Relaxed crystal structures

CrSi2O5 (Imma), relaxed in r2SCAN+U:
{"group": "Imma", "cell": {"a": 5.366, "b": 15.566, "c": 5.367}, "sites": [["Cr", "4c", 0.25, 0.25, 0.25], ["Si", "8h", 0, 0.0986, 0.9113], ["O", "4a", 0, 0, 0], ["O", "8g", 0.25, 0.6172, 0.25], ["O", "8h", 0, 0.1637, 0.1445]]}

CrSi2O5 (C2/m), relaxed in r2SCAN+U:
{"group": "C2/m", "cell": {"a": 8.936, "b": 5.415, "c": 10.077, "beta": 99.53}, "sites": [["Cr", "4e", 0.25, 0.25, 0], ["Si", "4i", 0.382, 0, 0.2979], ["Si", "4i", 0.7301, 0, 0.2982], ["O", "4i", 0.3324, 0, 0.135], ["O", "4i", 0.7187, 0, 0.1352], ["O", "4i", 0.5638, 0, 0.3397], ["O", "8j", 0.317, 0.2499, 0.3566]]}

CrSi2O6 (C2), relaxed in r2SCAN+U:
{"group": "C2", "cell": {"a": 8.844, "b": 4.841, "c": 11.08, "beta": 89.79}, "sites": [["Cr", "4c", 0.2342, 0.7651, 0.0891], ["Si", "4c", -0.0037, 0.4692, 0.2559], ["Si", "4c", 0.2623, 0.2747, 0.4176], ["O", "4c", 0.2217, 0.1253, 0.0519], ["O", "4c", 0.0567, 0.6722, 0.1492], ["O", "4c", 0.3779, 0.7486, 0.1984], ["O", "4c", 0.1339, 0.2985, 0.315], ["O", "4c", 0.9157, 0.6541, 0.3591], ["O", "4c", 0.7972, 0.0728, 0.476]]}

Cr2Si5O12 (C222), relaxed in r2SCAN+U:
{"group": "C222", "cell": {"a": 18.821, "b": 5.888, "c": 4.868}, "sites": [["Cr", "4f", 0.2461, 0, 0.5], ["Si", "2a", 0, 0, 0], ["Si", "8l", 0.1072, 0.3455, 0.2674], ["O", "8l", 0.0515, 0.1492, 0.1918], ["O", "8l", 0.1817, 0.255, 0.3936], ["O", "4f", 0.5704, 0, 0.5], ["O", "4e", 0.6253, 0, 0]]}

CrSi2O5 (Pmma), relaxed in r2SCAN+U:
{"group": "Pmma", "cell": {"a": 5.371, "b": 7.718, "c": 5.431}, "sites": [["Cr", "2a", 0, 0, 0], ["Si", "4k", 0.25, 0.2982, 0.3424], ["O", "4k", 0.25, 0.1744, 0.1043], ["O", "4h", 0, 0.2556, 0.5], ["O", "2f", 0.25, 0.5, 0.2643]]}

Li2CrSiO4 (P-42c), relaxed in r2SCAN+U:
{"group": "P-42c", "cell": {"a": 5.453, "c": 5.319}, "sites": [["Cr", "2e", 0, 0, 0], ["Si", "2b", 0.5, 0, 0.25], ["Li", "4i", 0.2501, 0.5, 0.25], ["O", "8n", 0.3261, 0.1691, 0.0676]]}
